Relaxed structures: Fm-3m LiCl(100) on Fm-3m Na2Te(111)

5 cells of LiCl(100) on 3 of Na2Te(111), with [001] along [10-1]; the film is strained by +4.4% and +0.5% in the plane and −1.3% along its normal. The learned potential PET-MAD placed the film on the substrate, for up to three pairs of terminations. DFT then relaxed up to 6 Å on each side of the interface, with the rest of the substrate held and the rest of the film rigid, and the same atoms of each slab alone.

The interface (40 Cl, 40 Li, 30 Na and 15 Te atoms), relaxed in r2SCAN+rVV10:
125
Lattice="5.1078 0 0 -2.5539 13.2704 0 0 0 51.84" pbc="T T F"
Na 2.556 1.477 6.501
Na 0.002 5.901 6.501
Na 2.556 10.324 6.501
Te 0.004 2.951 7.371
Te 2.558 7.375 7.371
Te 0.004 11.798 7.371
Na 0.007 0.006 8.471
Na 2.561 4.429 8.471
Na 0.007 8.853 8.471
Na -0.005 2.946 10.533
Na 2.549 7.369 10.533
Na -0.004 11.792 10.533
Te 0 0 11.582
Te 2.554 4.423 11.582
Te 0 8.847 11.582
Na 2.554 1.474 12.625
Na 0 5.898 12.625
Na 2.554 10.321 12.625
Na 0 0 14.71
Na 2.554 4.423 14.71
Na 0 8.847 14.71
Te 2.554 1.474 15.752
Te 0 5.898 15.752
Te 2.554 10.321 15.752
Na 0 2.949 16.795
Na 2.554 7.372 16.795
Na 0 11.796 16.795
Na 2.554 1.474 18.88
Na 0 5.898 18.88
Na 2.554 10.321 18.88
Te 0 2.949 19.923
Te 2.554 7.372 19.923
Te 0 11.796 19.923
Na 0 0.002 20.984
Na 2.554 4.425 20.985
Na 0 8.836 20.978
Na -0.001 2.939 23.046
Na -0.001 11.763 23.042
Na 2.554 7.366 23.06
Te -0.001 0.017 24.126
Te 2.553 4.377 24.136
Te 0 8.821 24.065
Na 2.552 1.431 24.975
Na 2.554 10.331 25.037
Na -0.001 5.829 25.056
Li 2.552 4.235 27.192
Li -0.004 0.524 27.356
Cl -0.004 4.106 27.497
Cl 2.55 0.782 27.587
Cl 2.549 11.39 27.698
Cl 2.55 6.568 27.759
Li -0.004 11.51 27.945
Cl -0.005 9 27.952
Li -0.004 6.54 28.108
Li 2.548 8.935 28.104
Cl -0.004 1.032 30.12
Li -0.004 3.655 30.086
Li 2.549 1.136 30.166
Cl 2.549 3.695 30.163
Li 2.549 6.242 30.33
Cl -0.005 11.682 30.317
Li 2.549 11.703 30.337
Cl -0.005 6.335 30.385
Li -0.005 9.045 30.382
Cl 2.549 9.025 30.415
Li -0.005 1.046 32.807
Cl 2.549 1.046 32.807
Cl -0.005 3.701 32.807
Li 2.549 3.701 32.807
Li -0.005 6.355 32.807
Cl 2.549 6.355 32.807
Cl -0.005 9.009 32.807
Li 2.549 9.009 32.807
Li -0.005 11.663 32.807
Cl 2.549 11.663 32.807
Cl -0.005 1.046 35.315
Li 2.549 1.046 35.315
Li -0.005 3.701 35.315
Cl 2.549 3.701 35.315
Cl -0.005 6.355 35.315
Li 2.549 6.355 35.315
Li -0.005 9.009 35.315
Cl 2.549 9.009 35.315
Cl -0.005 11.663 35.315
Li 2.549 11.663 35.315
Li -0.005 1.046 37.822
Cl 2.549 1.046 37.822
Cl -0.005 3.701 37.822
Li 2.549 3.701 37.822
Li -0.005 6.355 37.822
Cl 2.549 6.355 37.822
Cl -0.005 9.009 37.822
Li 2.549 9.009 37.822
Li -0.005 11.663 37.822
Cl 2.549 11.663 37.822
Cl -0.005 1.046 40.33
Li 2.549 1.046 40.33
Li -0.005 3.701 40.33
Cl 2.549 3.701 40.33
Cl -0.005 6.355 40.33
Li 2.549 6.355 40.33
Li -0.005 9.009 40.33
Cl 2.549 9.009 40.33
Cl -0.005 11.663 40.33
Li 2.549 11.663 40.33
Cl 2.547 1.044 42.81
Cl -0.006 3.698 42.81
Cl 2.547 6.352 42.81
Cl -0.006 9.006 42.81
Cl 2.547 11.66 42.81
Li 0.004 1.056 42.874
Li 2.558 3.71 42.874
Li 0.004 6.364 42.874
Li 2.558 9.018 42.874
Li 0.004 11.672 42.874
Li 2.55 1.052 45.212
Li -0.003 3.707 45.212
Li 2.55 6.361 45.212
Li -0.003 9.015 45.212
Li 2.551 11.669 45.212
Cl -0.004 1.045 45.383
Cl 2.55 3.699 45.383
Cl -0.004 6.353 45.383
Cl 2.55 9.007 45.383
Cl -0.004 11.661 45.383

The strained slab of Fm-3m LiCl(100) alone (40 Cl and 40 Li atoms), relaxed in r2SCAN+rVV10:
80
Lattice="5.1078 0 0 -2.5539 13.2704 0 0 0 30.72" pbc="T T F"
Cl 2.544 1.023 6.548
Cl -0.009 3.681 6.544
Cl 2.545 6.345 6.548
Cl -0.011 8.998 6.553
Cl 2.544 11.647 6.557
Li -0.004 1.153 6.729
Li 2.539 3.804 6.723
Li -0.014 6.476 6.73
Li 2.543 9.12 6.729
Li -0.007 11.772 6.737
Li 2.536 1.065 9.047
Li -0.009 3.722 9.043
Cl -0.01 1.044 9.118
Cl 2.545 3.694 9.114
Cl -0.008 6.34 9.118
Li 2.546 6.37 9.051
Li -0.01 9.029 9.059
Cl 2.543 8.999 9.125
Cl -0.011 11.657 9.125
Li 2.542 11.683 9.053
Li -0.01 1.044 11.6
Cl 2.544 1.044 11.6
Cl -0.01 3.698 11.6
Li 2.544 3.698 11.6
Li -0.01 6.352 11.6
Cl 2.544 6.352 11.6
Cl -0.01 9.006 11.6
Li 2.544 9.006 11.6
Li -0.009 11.66 11.6
Cl 2.544 11.66 11.6
Cl -0.01 1.044 14.107
Li 2.544 1.044 14.107
Li -0.01 3.698 14.107
Cl 2.544 3.698 14.107
Cl -0.01 6.352 14.107
Li 2.544 6.352 14.107
Li -0.01 9.006 14.107
Cl 2.544 9.006 14.107
Cl -0.009 11.66 14.107
Li 2.544 11.66 14.107
Li -0.01 1.044 16.615
Cl 2.544 1.044 16.615
Cl -0.01 3.698 16.615
Li 2.544 3.698 16.615
Li -0.01 6.352 16.615
Cl 2.544 6.352 16.615
Cl -0.01 9.006 16.615
Li 2.544 9.006 16.615
Li -0.009 11.66 16.615
Cl 2.544 11.66 16.615
Cl -0.01 1.044 19.122
Li 2.544 1.044 19.122
Li -0.01 3.698 19.122
Cl 2.544 3.698 19.122
Cl -0.01 6.352 19.122
Li 2.544 6.352 19.122
Li -0.01 9.006 19.122
Cl 2.544 9.006 19.122
Cl -0.009 11.66 19.122
Li 2.544 11.66 19.122
Cl 2.543 1.041 21.602
Cl -0.011 3.695 21.602
Cl 2.543 6.349 21.602
Cl -0.011 9.003 21.602
Cl 2.543 11.658 21.602
Li 0 1.054 21.667
Li 2.554 3.708 21.667
Li 0 6.362 21.667
Li 2.554 9.016 21.667
Li 0 11.67 21.667
Li 2.546 1.05 24.004
Li -0.008 3.704 24.004
Li 2.546 6.358 24.004
Li -0.008 9.012 24.004
Li 2.546 11.666 24.004
Cl -0.008 1.043 24.176
Cl 2.546 3.697 24.176
Cl -0.008 6.351 24.176
Cl 2.546 9.005 24.176
Cl -0.008 11.659 24.176
